Relaxed structures from a DFT study of an adlayer of NH on Si-terminated NiSi2(111)

They can include metastable forms and reference structures, such as a clean host or a free molecule. Learned potentials proposed many of the starting structures, and made any amorphous part.

A slab (H13N13Ni36Si72), relaxed in rev-vdW-DF2 with the first 54 atoms held:
134
Lattice="11.5344 0 0 -5.7672 9.9891 0 0 0 27.5" pbc="T T F"
Si 0 2.22 6
Si 3.845 2.22 6
Si 7.69 2.22 6
Si -1.922 5.55 6
Si 1.922 5.55 6
Si 5.767 5.55 6
Si -3.845 8.879 6
Si 0 8.879 6
Si 3.845 8.879 6
Ni 1.922 1.11 6.785
Ni 5.767 1.11 6.785
Ni 9.612 1.11 6.785
Ni 0 4.44 6.785
Ni 3.845 4.44 6.785
Ni 7.69 4.44 6.785
Ni -1.922 7.769 6.785
Ni 1.922 7.769 6.785
Ni 5.767 7.769 6.785
Si 0 0 7.57
Si 3.845 0 7.57
Si 7.69 0 7.57
Si -1.922 3.33 7.57
Si 1.922 3.33 7.57
Si 5.767 3.33 7.57
Si -3.845 6.659 7.57
Si 0 6.659 7.57
Si 3.845 6.659 7.57
Si 1.922 1.11 9.139
Si 5.767 1.11 9.139
Si 9.612 1.11 9.139
Si 0 4.44 9.139
Si 3.845 4.44 9.139
Si 7.69 4.44 9.139
Si -1.922 7.769 9.139
Si 1.922 7.769 9.139
Si 5.767 7.769 9.139
Ni 0 0 9.924
Ni 3.845 0 9.924
Ni 7.69 0 9.924
Ni -1.922 3.33 9.924
Ni 1.922 3.33 9.924
Ni 5.767 3.33 9.924
Ni -3.845 6.659 9.924
Ni 0 6.659 9.924
Ni 3.845 6.659 9.924
Si 0 2.22 10.709
Si 3.845 2.22 10.709
Si 7.69 2.22 10.709
Si -1.922 5.55 10.709
Si 1.922 5.55 10.709
Si 5.767 5.55 10.709
Si -3.845 8.879 10.709
Si 0 8.879 10.709
Si 3.845 8.879 10.709
Si 7.739 0.016 12.312
Si 11.48 0.008 12.309
Si -1.895 3.345 12.3
Si 1.929 3.318 12.27
Si 5.813 3.265 12.289
Si 3.853 6.64 12.268
Si 7.683 6.574 12.294
Si 0.043 6.699 12.268
Si -1.913 9.953 12.274
Ni 3.849 2.158 13.014
Ni 7.765 2.227 13.033
Ni 1.937 5.544 13.044
Ni 5.726 5.459 13.034
Ni -1.854 5.597 13.011
Ni -3.874 8.822 12.984
Ni 0.007 2.232 13.062
Ni 3.848 8.832 13.106
Ni 0.02 8.929 13.074
Si 1.9 1.067 13.809
Si 5.778 7.673 13.815
Si 5.886 1.178 13.933
Si 0.009 4.449 13.886
Si 3.81 4.372 13.857
Si 7.748 4.394 13.929
Si -1.897 7.803 13.851
Si 1.901 7.76 13.945
Si 9.575 1.111 14.086
Si 3.901 2.131 15.32
Si -3.872 8.86 15.294
Si -0.03 2.227 15.444
Si 5.633 5.356 15.429
Si 1.913 5.541 15.419
Si -1.78 5.674 15.368
Si 3.879 8.656 15.488
Si 0.096 9.027 15.483
Ni 1.947 1.135 16.057
Ni 3.756 4.293 16.09
Ni 7.714 5.053 16.08
Ni 5.927 7.554 16.052
Ni -1.868 7.96 16.129
Ni 5.984 1.325 16.168
Ni 0.082 4.445 16.161
Ni 1.896 7.719 16.223
Ni 10.014 0.685 16.316
Si 3.82 6.513 16.928
Si 3.709 0.033 16.983
Si 7.821 0.215 16.979
Si 1.604 2.996 17.3
Si 7.383 3.186 17.299
Si -0.6 6.676 17.564
Si -5.113 9.186 17.644
Si -3.688 6.532 17.652
Si 4.737 2.711 17.754
N 2.155 0.07 17.944
Si -1.009 3.373 17.871
N 0.891 7.373 17.94
N 3.175 3.508 18.024
N 10.807 0.094 18.05
N 4.744 0.981 18.054
N 8.916 2.91 18.211
N -0.496 5.035 18.157
N -2.177 7.249 18.211
N 6.556 7.548 18.265
H 0.874 8.297 18.399
N 6.094 3.403 18.512
N 7.532 0.163 18.618
H 5.572 0.604 18.581
N 0.404 2.658 18.597
H 3.242 4.369 18.61
N 4.104 6.367 18.577
H 5.624 7.063 18.583
H 4.359 9.541 18.596
H 2.195 0.644 18.796
H 0.25 1.659 18.823
H 8.819 2.05 18.781
H 0.312 5.008 18.793
H -2.235 8.019 18.884
H 6.028 4.225 19.118
H 3.386 6.793 19.175
H 2.28 9.593 19.303

A slab (H13N13Ni36Si72), relaxed in rev-vdW-DF2 with the first 54 atoms held:
134
Lattice="11.5344 0 0 -5.7672 9.9891 0 0 0 27.5" pbc="T T F"
Si 0 2.22 6
Si 3.845 2.22 6
Si 7.69 2.22 6
Si -1.922 5.55 6
Si 1.922 5.55 6
Si 5.767 5.55 6
Si -3.845 8.879 6
Si 0 8.879 6
Si 3.845 8.879 6
Ni 1.922 1.11 6.785
Ni 5.767 1.11 6.785
Ni 9.612 1.11 6.785
Ni 0 4.44 6.785
Ni 3.845 4.44 6.785
Ni 7.69 4.44 6.785
Ni -1.922 7.769 6.785
Ni 1.922 7.769 6.785
Ni 5.767 7.769 6.785
Si 0 0 7.57
Si 3.845 0 7.57
Si 7.69 0 7.57
Si -1.922 3.33 7.57
Si 1.922 3.33 7.57
Si 5.767 3.33 7.57
Si -3.845 6.659 7.57
Si 0 6.659 7.57
Si 3.845 6.659 7.57
Si 1.922 1.11 9.139
Si 5.767 1.11 9.139
Si 9.612 1.11 9.139
Si 0 4.44 9.139
Si 3.845 4.44 9.139
Si 7.69 4.44 9.139
Si -1.922 7.769 9.139
Si 1.922 7.769 9.139
Si 5.767 7.769 9.139
Ni 0 0 9.924
Ni 3.845 0 9.924
Ni 7.69 0 9.924
Ni -1.922 3.33 9.924
Ni 1.922 3.33 9.924
Ni 5.767 3.33 9.924
Ni -3.845 6.659 9.924
Ni 0 6.659 9.924
Ni 3.845 6.659 9.924
Si 0 2.22 10.709
Si 3.845 2.22 10.709
Si 7.69 2.22 10.709
Si -1.922 5.55 10.709
Si 1.922 5.55 10.709
Si 5.767 5.55 10.709
Si -3.845 8.879 10.709
Si 0 8.879 10.709
Si 3.845 8.879 10.709
Si 0.013 0.009 12.301
Si 7.761 0.018 12.305
Si -1.914 3.338 12.307
Si 1.93 3.319 12.253
Si 5.814 3.282 12.298
Si 3.832 6.646 12.256
Si -0.01 6.66 12.293
Si 7.63 6.658 12.286
Si -1.868 9.952 12.293
Ni 0.02 2.24 13.026
Ni 3.836 2.179 13.029
Ni 1.901 5.54 12.997
Ni 5.703 5.474 13.033
Ni 3.883 8.849 12.964
Ni -3.811 8.878 13.046
Ni 7.761 2.258 13.134
Ni -1.992 5.585 13.063
Ni 0.097 8.847 13.076
Si 5.824 1.1 13.794
Si 5.722 7.751 13.791
Si 1.877 1.147 13.905
Si 3.773 4.395 13.881
Si -0.059 4.471 13.855
Si -1.862 7.831 13.91
Si 9.666 0.998 13.959
Si 2.102 7.755 13.999
Si 7.645 4.507 14.068
Si 3.896 2.189 15.331
Si 1.875 5.503 15.322
Si -0.052 2.322 15.407
Si 5.516 5.577 15.407
Si -2.082 5.802 15.441
Si -3.678 9.068 15.378
Si 0.351 8.896 15.467
Si 7.834 2.663 15.844
Ni 6.115 1.193 15.98
Ni 6.247 7.638 15.953
Ni -0.161 4.65 16.119
Ni 9.669 1.136 16.178
Ni 1.923 1.371 16.206
Ni 3.717 4.306 16.155
Ni -1.668 8.189 16.167
Ni 2.245 7.596 16.267
Ni 7.509 5.022 16.36
Si 4.392 8.889 16.621
Si 2.085 9.884 16.995
Si 3.818 0.319 17.074
Si -0.013 6.645 17.082
Si 5.473 3.011 17.159
N 9.01 2.606 17.31
Si 1.238 3.326 17.376
N 4.948 1.423 17.934
Si -1.322 3.825 17.903
Si -4.634 8.755 17.853
N 2.275 0.14 18.043
N 6.451 4.159 17.969
N 2.65 4.271 17.988
N -1.466 7.207 17.975
H 8.405 2.268 18.08
Si 2.887 6.025 18.149
Si -2.935 6.194 18.087
N 1.376 6.935 18.155
N 5.259 9.254 18.174
H 5.845 4.867 18.433
H 5.671 0.971 18.552
H 1.389 7.867 18.646
N 1.557 9.868 18.595
N 0.053 3.072 18.663
H 3.184 3.802 18.733
H 10.769 0.054 18.776
N -4.117 7.325 18.766
H -1.306 7.786 18.808
H 2.202 0.676 18.916
N -2.311 4.827 18.995
N 4.21 6.304 19.067
H 6.567 6.84 19.101
H 8.423 4.261 19.322
H 4.38 7.291 19.287
H 2.24 9.904 19.359
H 0.138 2.577 19.551

A slab (H13N13Ni36Si72), relaxed in rev-vdW-DF2 with the first 54 atoms held:
134
Lattice="11.5344 0 0 -5.7672 9.9891 0 0 0 27.5" pbc="T T F"
Si 0 2.22 6
Si 3.845 2.22 6
Si 7.69 2.22 6
Si -1.922 5.55 6
Si 1.922 5.55 6
Si 5.767 5.55 6
Si -3.845 8.879 6
Si 0 8.879 6
Si 3.845 8.879 6
Ni 1.922 1.11 6.785
Ni 5.767 1.11 6.785
Ni 9.612 1.11 6.785
Ni 0 4.44 6.785
Ni 3.845 4.44 6.785
Ni 7.69 4.44 6.785
Ni -1.922 7.769 6.785
Ni 1.922 7.769 6.785
Ni 5.767 7.769 6.785
Si 0 0 7.57
Si 3.845 0 7.57
Si 7.69 0 7.57
Si -1.922 3.33 7.57
Si 1.922 3.33 7.57
Si 5.767 3.33 7.57
Si -3.845 6.659 7.57
Si 0 6.659 7.57
Si 3.845 6.659 7.57
Si 1.922 1.11 9.139
Si 5.767 1.11 9.139
Si 9.612 1.11 9.139
Si 0 4.44 9.139
Si 3.845 4.44 9.139
Si 7.69 4.44 9.139
Si -1.922 7.769 9.139
Si 1.922 7.769 9.139
Si 5.767 7.769 9.139
Ni 0 0 9.924
Ni 3.845 0 9.924
Ni 7.69 0 9.924
Ni -1.922 3.33 9.924
Ni 1.922 3.33 9.924
Ni 5.767 3.33 9.924
Ni -3.845 6.659 9.924
Ni 0 6.659 9.924
Ni 3.845 6.659 9.924
Si 0 2.22 10.709
Si 3.845 2.22 10.709
Si 7.69 2.22 10.709
Si -1.922 5.55 10.709
Si 1.922 5.55 10.709
Si 5.767 5.55 10.709
Si -3.845 8.879 10.709
Si 0 8.879 10.709
Si 3.845 8.879 10.709
Si 11.501 0.007 12.281
Si -1.896 3.321 12.261
Si 1.959 3.309 12.292
Si 5.8 3.289 12.286
Si -3.831 6.677 12.273
Si 0.032 6.679 12.29
Si 3.825 6.672 12.289
Si -1.912 9.972 12.3
Si 1.921 9.96 12.302
Ni 7.738 2.221 13.049
Ni 1.962 5.535 13.049
Ni 5.772 5.541 13.003
Ni -1.919 5.556 12.992
Ni -3.883 8.89 13.015
Ni 0 2.23 13.054
Ni 3.902 2.184 13.078
Ni -0.01 8.865 13.063
Ni 3.821 8.868 13.083
Si 1.947 1.139 13.824
Si 3.877 4.396 13.793
Si 7.717 4.425 13.825
Si 0.007 4.461 13.787
Si 5.735 7.746 13.838
Si 5.829 1.057 13.882
Si -1.937 7.805 13.905
Si 9.651 1.092 13.964
Si 1.868 7.792 14.014
Si 5.861 5.454 15.303
Si -1.9 5.631 15.283
Si -4.024 8.956 15.305
Si 7.797 2.158 15.424
Si 2.044 5.499 15.416
Si -0.01 2.343 15.455
Si 3.708 8.89 15.53
Si 4.151 1.965 15.594
Ni 1.89 1.217 16.032
Ni 4.016 4.238 16.028
Ni 0.063 4.61 15.994
Ni 6.225 0.621 16.092
Ni 7.846 4.454 16.084
Ni 5.752 7.625 16.108
Ni -2.328 7.742 16.152
Ni 9.833 1.089 16.258
Ni 1.932 7.619 16.331
Si 1.945 3.372 16.829
Si 3.868 6.494 16.828
Si -1.919 3.402 17.101
Si -2.191 9.871 17.062
Si 7.584 6.643 17.449
Si -0.806 6.285 17.457
Si -5.262 9.449 17.557
Si 5.632 4.178 17.697
N 1.989 0.317 17.891
N -0.778 4.571 17.947
Si 0.379 9.239 17.924
N 10.641 0.313 17.95
Si 7.247 1.613 18.03
N 7.125 5.052 18.025
N 0.499 7.409 17.994
N 4.257 5.241 18.085
N -2.328 6.938 18.123
N 6.481 7.803 18.219
H 4.128 9.707 18.339
N 8.731 2.519 18.377
N 5.917 2.696 18.547
N 1.866 3.709 18.481
H 0.064 4.2 18.475
H 3.397 4.792 18.522
N -1.216 9.734 18.509
H 5.071 2.115 18.627
H 1.986 0.979 18.675
H 1.095 7.019 18.735
H 7.71 4.614 18.752
H 5.774 7.396 18.841
H -2.236 7.729 18.771
N 7.323 0.089 18.923
H 9.364 1.986 18.99
H 2.037 2.983 19.184
H -1.579 9.7 19.467
H 7.374 0.047 19.946

A slab (H13N13Ni36Si72), relaxed in rev-vdW-DF2 with the first 54 atoms held:
134
Lattice="11.5344 0 0 -5.7672 9.9891 0 0 0 27.5" pbc="T T F"
Si 0 2.22 6
Si 3.845 2.22 6
Si 7.69 2.22 6
Si -1.922 5.55 6
Si 1.922 5.55 6
Si 5.767 5.55 6
Si -3.845 8.879 6
Si 0 8.879 6
Si 3.845 8.879 6
Ni 1.922 1.11 6.785
Ni 5.767 1.11 6.785
Ni 9.612 1.11 6.785
Ni 0 4.44 6.785
Ni 3.845 4.44 6.785
Ni 7.69 4.44 6.785
Ni -1.922 7.769 6.785
Ni 1.922 7.769 6.785
Ni 5.767 7.769 6.785
Si 0 0 7.57
Si 3.845 0 7.57
Si 7.69 0 7.57
Si -1.922 3.33 7.57
Si 1.922 3.33 7.57
Si 5.767 3.33 7.57
Si -3.845 6.659 7.57
Si 0 6.659 7.57
Si 3.845 6.659 7.57
Si 1.922 1.11 9.139
Si 5.767 1.11 9.139
Si 9.612 1.11 9.139
Si 0 4.44 9.139
Si 3.845 4.44 9.139
Si 7.69 4.44 9.139
Si -1.922 7.769 9.139
Si 1.922 7.769 9.139
Si 5.767 7.769 9.139
Ni 0 0 9.924
Ni 3.845 0 9.924
Ni 7.69 0 9.924
Ni -1.922 3.33 9.924
Ni 1.922 3.33 9.924
Ni 5.767 3.33 9.924
Ni -3.845 6.659 9.924
Ni 0 6.659 9.924
Ni 3.845 6.659 9.924
Si 0 2.22 10.709
Si 3.845 2.22 10.709
Si 7.69 2.22 10.709
Si -1.922 5.55 10.709
Si 1.922 5.55 10.709
Si 5.767 5.55 10.709
Si -3.845 8.879 10.709
Si 0 8.879 10.709
Si 3.845 8.879 10.709
Si 1.957 3.301 12.28
Si 5.803 3.255 12.297
Si 9.625 3.306 12.279
Si -3.808 6.654 12.27
Si 0.046 6.678 12.285
Si 3.828 6.687 12.299
Si -1.873 9.971 12.283
Si 1.932 9.98 12.299
Si 5.745 9.981 12.278
Ni 0.004 2.216 13.048
Ni 1.955 5.528 13.022
Ni 5.789 5.532 12.991
Ni -1.887 5.552 13.022
Ni -3.842 8.866 13.002
Ni 0.031 8.877 13.028
Ni 3.892 2.164 13.068
Ni 7.721 2.198 13.11
Ni 3.841 8.885 13.127
Si 1.941 1.1 13.76
Si 0.03 4.43 13.807
Si 3.871 4.4 13.752
Si 7.724 4.435 13.834
Si 5.773 7.734 13.839
Si -1.866 7.828 13.874
Si 1.853 7.777 14.024
Si 5.85 0.98 14.146
Si 9.623 1.106 14.052
Si 5.813 5.464 15.284
Si -1.86 5.653 15.314
Si -3.943 8.827 15.292
Si -0.036 2.203 15.446
Si 1.96 5.521 15.384
Si 3.97 2.105 15.476
Si 7.747 2.221 15.515
Si 3.857 8.891 15.551
Ni 1.888 1.093 15.956
Ni 3.902 4.334 15.955
Ni 0.047 4.43 16.034
Ni 7.822 4.552 16.098
Ni 5.755 7.602 16.105
Ni -2.031 7.869 16.12
Ni 2.01 7.624 16.326
Ni 9.657 1.127 16.461
Ni 5.974 1.213 16.51
Si 1.969 3.296 16.798
Si 0.06 8.711 16.801
Si 3.899 6.495 16.871
Si -2.13 9.986 16.983
Si -1.902 3.518 17.064
Si 2.233 9.821 17.308
Si 7.657 6.644 17.384
Si 5.721 4.17 17.545
Si -0.813 6.251 17.485
Si -5.014 9.566 17.508
N 10.894 0.417 17.84
N 0.54 7.264 17.829
N -0.686 9.886 17.935
N 2.251 0.332 18.025
N 5.887 2.567 18.046
N -0.783 4.588 17.986
N 4.27 5.118 17.955
N 9.076 2.316 18.114
N 7.127 5.105 18.071
N -2.304 6.975 18.12
N 6.578 7.876 18.065
H 8.045 2.305 18.233
H 2.248 1.249 18.531
N 2.232 3.26 18.454
H 3.492 4.611 18.473
H 5.074 2.3 18.618
H 10.326 0.186 18.661
H 0.966 7.493 18.74
H 5.446 0.214 18.837
H -0.233 4.212 18.764
H 7.699 4.676 18.807
H 5.91 7.571 18.782
H -2.27 7.713 18.832
N 2.169 9.435 18.915
H 1.46 3.184 19.122
H 8.141 0.157 19.624

A slab (H13N13Ni36Si72), relaxed in rev-vdW-DF2 with the first 54 atoms held:
134
Lattice="11.5344 0 0 -5.7672 9.9891 0 0 0 27.5" pbc="T T F"
Si 0 2.22 6
Si 3.845 2.22 6
Si 7.69 2.22 6
Si -1.922 5.55 6
Si 1.922 5.55 6
Si 5.767 5.55 6
Si -3.845 8.879 6
Si 0 8.879 6
Si 3.845 8.879 6
Ni 1.922 1.11 6.785
Ni 5.767 1.11 6.785
Ni 9.612 1.11 6.785
Ni 0 4.44 6.785
Ni 3.845 4.44 6.785
Ni 7.69 4.44 6.785
Ni -1.922 7.769 6.785
Ni 1.922 7.769 6.785
Ni 5.767 7.769 6.785
Si 0 0 7.57
Si 3.845 0 7.57
Si 7.69 0 7.57
Si -1.922 3.33 7.57
Si 1.922 3.33 7.57
Si 5.767 3.33 7.57
Si -3.845 6.659 7.57
Si 0 6.659 7.57
Si 3.845 6.659 7.57
Si 1.922 1.11 9.139
Si 5.767 1.11 9.139
Si 9.612 1.11 9.139
Si 0 4.44 9.139
Si 3.845 4.44 9.139
Si 7.69 4.44 9.139
Si -1.922 7.769 9.139
Si 1.922 7.769 9.139
Si 5.767 7.769 9.139
Ni 0 0 9.924
Ni 3.845 0 9.924
Ni 7.69 0 9.924
Ni -1.922 3.33 9.924
Ni 1.922 3.33 9.924
Ni 5.767 3.33 9.924
Ni -3.845 6.659 9.924
Ni 0 6.659 9.924
Ni 3.845 6.659 9.924
Si 0 2.22 10.709
Si 3.845 2.22 10.709
Si 7.69 2.22 10.709
Si -1.922 5.55 10.709
Si 1.922 5.55 10.709
Si 5.767 5.55 10.709
Si -3.845 8.879 10.709
Si 0 8.879 10.709
Si 3.845 8.879 10.709
Si 0.046 0.018 12.299
Si -1.887 3.329 12.278
Si 1.941 3.301 12.323
Si 5.779 3.306 12.292
Si -0.001 6.635 12.265
Si 3.873 6.632 12.271
Si -3.824 6.658 12.259
Si -1.952 9.974 12.295
Si 1.918 9.977 12.303
Ni 3.867 2.184 13.04
Ni 7.728 2.227 13.04
Ni 1.928 5.545 13.032
Ni 5.805 5.547 13.021
Ni -0.051 8.844 13.017
Ni 3.892 8.848 13.013
Ni 0.017 2.236 13.094
Ni -1.91 5.547 13.051
Ni -3.853 8.844 13.071
Si 3.86 4.409 13.787
Si 1.928 7.778 13.781
Si 5.777 1.107 13.89
Si 9.65 1.083 13.855
Si -0.014 4.445 13.945
Si 7.727 4.442 13.876
Si 5.782 7.722 13.912
Si 1.964 1.083 13.991
Si -1.977 7.744 13.99
Si -0.068 8.804 15.335
Si 7.763 2.204 15.381
Si 1.931 5.539 15.402
Si 5.804 5.475 15.38
Si 3.935 8.844 15.363
Si 0.02 2.232 15.521
Si -1.94 5.57 15.469
Si -3.873 8.81 15.508
Si 4.003 2.136 16.048
Ni 3.839 4.391 15.992
Ni 1.947 7.896 15.99
Ni 6.013 0.902 16.105
Ni 9.588 1.026 16.105
Ni 7.724 4.349 16.125
Ni 0.011 4.528 16.221
Ni 5.698 7.634 16.207
Ni 1.923 1.061 16.279
Ni -1.883 7.762 16.322
Si 3.663 6.524 16.844
Si -1.827 3.268 16.991
Si 1.859 3.348 17.006
Si -1.851 9.916 17.141
N 4.71 3.208 17.407
Si 0.122 7.339 17.408
Si 7.846 0.061 17.522
Si 6.448 3.138 17.533
Si 5.42 9.369 17.741
N 0.192 5.721 17.85
Si 7.061 6.549 17.754
N 0.891 0.518 17.921
N -2.9 7.147 17.903
N 1.444 8.446 18
N 9.576 0.147 18.093
N 6.763 1.417 18.076
H 4.06 3.32 18.234
N 7.039 4.774 18.188
N 5.837 7.726 18.386
H 0.887 5.354 18.517
N 3.488 6.55 18.509
H 2.157 7.866 18.542
H 9.704 1.044 18.64
N 9.47 3.051 18.62
N 2.222 3.547 18.619
H 1.555 0.244 18.657
H 5.975 1.025 18.661
H 7.917 4.572 18.716
H 4.923 7.21 18.735
H -2.766 7.821 18.67
N -1.541 9.971 18.765
H 3.126 5.674 18.918
H 1.693 2.986 19.295
H -1.435 3.554 19.256
H 3.74 0.644 19.378

A slab (H14N14Ni36Si72), relaxed in rev-vdW-DF2 with the first 54 atoms held:
136
Lattice="11.5344 0 0 -5.7672 9.9891 0 0 0 27.5" pbc="T T F"
Si 0 2.22 6
Si 3.845 2.22 6
Si 7.69 2.22 6
Si -1.922 5.55 6
Si 1.922 5.55 6
Si 5.767 5.55 6
Si -3.845 8.879 6
Si 0 8.879 6
Si 3.845 8.879 6
Ni 1.922 1.11 6.785
Ni 5.767 1.11 6.785
Ni 9.612 1.11 6.785
Ni 0 4.44 6.785
Ni 3.845 4.44 6.785
Ni 7.69 4.44 6.785
Ni -1.922 7.769 6.785
Ni 1.922 7.769 6.785
Ni 5.767 7.769 6.785
Si 0 0 7.57
Si 3.845 0 7.57
Si 7.69 0 7.57
Si -1.922 3.33 7.57
Si 1.922 3.33 7.57
Si 5.767 3.33 7.57
Si -3.845 6.659 7.57
Si 0 6.659 7.57
Si 3.845 6.659 7.57
Si 1.922 1.11 9.139
Si 5.767 1.11 9.139
Si 9.612 1.11 9.139
Si 0 4.44 9.139
Si 3.845 4.44 9.139
Si 7.69 4.44 9.139
Si -1.922 7.769 9.139
Si 1.922 7.769 9.139
Si 5.767 7.769 9.139
Ni 0 0 9.924
Ni 3.845 0 9.924
Ni 7.69 0 9.924
Ni -1.922 3.33 9.924
Ni 1.922 3.33 9.924
Ni 5.767 3.33 9.924
Ni -3.845 6.659 9.924
Ni 0 6.659 9.924
Ni 3.845 6.659 9.924
Si 0 2.22 10.709
Si 3.845 2.22 10.709
Si 7.69 2.22 10.709
Si -1.922 5.55 10.709
Si 1.922 5.55 10.709
Si 5.767 5.55 10.709
Si -3.845 8.879 10.709
Si 0 8.879 10.709
Si 3.845 8.879 10.709
Si 7.757 0.014 12.321
Si 11.522 0.004 12.29
Si -1.921 3.342 12.292
Si 1.929 3.314 12.255
Si 5.821 3.287 12.302
Si 7.641 6.639 12.271
Si -0.021 6.666 12.28
Si 3.846 6.662 12.258
Si -1.892 9.962 12.278
Ni 0.007 2.222 13.036
Ni 3.835 2.181 13.031
Ni 1.913 5.548 12.973
Ni 5.708 5.49 13.04
Ni -3.838 8.878 13.038
Ni 7.768 2.236 13.111
Ni -1.99 5.586 13.057
Ni 0.042 8.866 13.063
Ni 3.881 8.859 13.109
Si 5.83 1.113 13.799
Si -0.038 4.467 13.782
Si 1.89 1.119 13.915
Si 3.777 4.395 13.883
Si 1.981 7.729 13.914
Si 5.799 7.709 13.851
Si -1.898 7.818 13.9
Si 9.65 1.074 14.094
Si 7.653 4.46 14.056
Si 3.93 2.125 15.322
Si 1.938 5.476 15.297
Si 0.03 2.255 15.385
Si 5.552 5.453 15.417
Si -2.03 5.755 15.419
Si 0.257 8.939 15.445
Si -3.732 8.97 15.368
Si 4.086 8.693 15.601
Si 8.028 2.509 15.895
Ni 6.168 1.199 15.988
Ni -0.047 4.543 15.966
Ni 6.168 7.538 16.042
Ni 1.978 1.273 16.22
Ni 3.728 4.216 16.159
Ni 2.075 7.602 16.17
Ni -1.68 8.096 16.184
Ni 9.949 0.873 16.39
Ni 7.571 4.904 16.351
Si 2.121 9.893 16.919
Si 3.902 0.263 17.029
Si 5.454 2.978 17.15
N 9.088 2.569 17.413
Si 1.214 3.154 17.373
Si -0.339 6.828 17.448
Si -4.783 9.001 17.748
N -0.389 5.119 17.825
N 5.019 1.36 17.911
Si 2.76 6.122 17.911
N 2.367 0.109 18.035
N 6.431 4.13 17.956
N 2.487 4.328 17.959
N 5.276 9.844 17.982
H 8.487 2.12 18.138
Si -3.241 6.164 18.147
N 1.261 7.12 18.139
N -1.877 7.322 18.194
Si -1.468 3.795 18.305
H 5.796 4.84 18.372
N 6.951 7.344 18.441
H 0.376 5.01 18.509
H 1.411 8.089 18.546
H 4.59 9.245 18.464
H 5.737 0.942 18.55
H 6.001 6.932 18.642
N 1.728 9.913 18.554
N -0.01 2.849 18.687
H -0.174 1.83 18.78
H 2.991 3.986 18.79
N 4.112 6.459 18.81
H 2.297 0.688 18.881
H -1.98 8.091 18.86
N -2.65 4.784 19.186
H 2.463 9.906 19.267
H 8.039 4.224 19.39
H 3.96 7.171 19.535

A slab (H14N14Ni36Si72), relaxed in rev-vdW-DF2 with the first 54 atoms held:
136
Lattice="11.5344 0 0 -5.7672 9.9891 0 0 0 27.5" pbc="T T F"
Si 0 2.22 6
Si 3.845 2.22 6
Si 7.69 2.22 6
Si -1.922 5.55 6
Si 1.922 5.55 6
Si 5.767 5.55 6
Si -3.845 8.879 6
Si 0 8.879 6
Si 3.845 8.879 6
Ni 1.922 1.11 6.785
Ni 5.767 1.11 6.785
Ni 9.612 1.11 6.785
Ni 0 4.44 6.785
Ni 3.845 4.44 6.785
Ni 7.69 4.44 6.785
Ni -1.922 7.769 6.785
Ni 1.922 7.769 6.785
Ni 5.767 7.769 6.785
Si 0 0 7.57
Si 3.845 0 7.57
Si 7.69 0 7.57
Si -1.922 3.33 7.57
Si 1.922 3.33 7.57
Si 5.767 3.33 7.57
Si -3.845 6.659 7.57
Si 0 6.659 7.57
Si 3.845 6.659 7.57
Si 1.922 1.11 9.139
Si 5.767 1.11 9.139
Si 9.612 1.11 9.139
Si 0 4.44 9.139
Si 3.845 4.44 9.139
Si 7.69 4.44 9.139
Si -1.922 7.769 9.139
Si 1.922 7.769 9.139
Si 5.767 7.769 9.139
Ni 0 0 9.924
Ni 3.845 0 9.924
Ni 7.69 0 9.924
Ni -1.922 3.33 9.924
Ni 1.922 3.33 9.924
Ni 5.767 3.33 9.924
Ni -3.845 6.659 9.924
Ni 0 6.659 9.924
Ni 3.845 6.659 9.924
Si 0 2.22 10.709
Si 3.845 2.22 10.709
Si 7.69 2.22 10.709
Si -1.922 5.55 10.709
Si 1.922 5.55 10.709
Si 5.767 5.55 10.709
Si -3.845 8.879 10.709
Si 0 8.879 10.709
Si 3.845 8.879 10.709
Si 7.758 0.014 12.322
Si 11.521 0.004 12.29
Si -1.922 3.343 12.292
Si 1.929 3.314 12.254
Si 5.822 3.287 12.303
Si 7.64 6.64 12.27
Si -0.021 6.666 12.28
Si 3.847 6.662 12.258
Si -1.893 9.963 12.277
Ni 0.006 2.222 13.034
Ni 3.834 2.182 13.03
Ni 1.913 5.549 12.973
Ni 5.709 5.49 13.041
Ni -3.838 8.879 13.038
Ni 7.77 2.237 13.118
Ni -1.991 5.587 13.055
Ni 0.042 8.865 13.063
Ni 3.881 8.858 13.109
Si 5.827 1.113 13.796
Si -0.039 4.467 13.781
Si 1.889 1.12 13.915
Si 3.776 4.395 13.883
Si 1.981 7.729 13.915
Si 5.799 7.709 13.852
Si -1.899 7.818 13.9
Si 9.653 1.071 14.093
Si 7.654 4.463 14.058
Si 3.927 2.126 15.321
Si 1.938 5.477 15.297
Si 0.029 2.256 15.383
Si 5.551 5.453 15.419
Si -2.031 5.757 15.419
Si 0.256 8.938 15.445
Si -3.733 8.971 15.368
Si 4.085 8.693 15.603
Si 8.022 2.506 15.877
Ni 6.164 1.199 15.985
Ni -0.049 4.545 15.964
Ni 6.169 7.539 16.043
Ni 1.976 1.274 16.219
Ni 3.726 4.216 16.159
Ni 2.073 7.601 16.172
Ni -1.681 8.096 16.184
Ni 9.946 0.874 16.387
Ni 7.57 4.905 16.353
Si 2.119 9.895 16.919
Si 3.899 0.263 17.027
Si 5.452 2.978 17.148
N 9.083 2.578 17.396
Si 1.211 3.155 17.371
Si -0.339 6.835 17.452
Si -4.787 9.003 17.748
N -0.39 5.124 17.822
N 5.017 1.359 17.909
Si 2.757 6.123 17.914
N 2.364 0.111 18.034
N 6.431 4.126 17.957
N 2.485 4.329 17.958
N 5.273 9.848 17.984
H 8.475 2.14 18.121
Si -3.243 6.167 18.146
N 1.261 7.123 18.142
N -1.879 7.326 18.197
Si -1.47 3.799 18.296
H 5.797 4.836 18.375
N 6.949 7.347 18.441
H 5.737 0.941 18.546
H 0.372 5.013 18.507
H 1.413 8.094 18.547
H 4.587 9.249 18.465
H 5.999 6.933 18.643
N 1.722 9.911 18.552
N -0.016 2.85 18.681
H -0.18 1.831 18.773
H 2.988 3.986 18.789
N 4.109 6.457 18.813
H 2.295 0.69 18.879
H -1.985 8.098 18.859
N -2.651 4.785 19.183
H 2.456 9.919 19.267
H 8.039 4.226 19.388
H 3.961 7.174 19.534
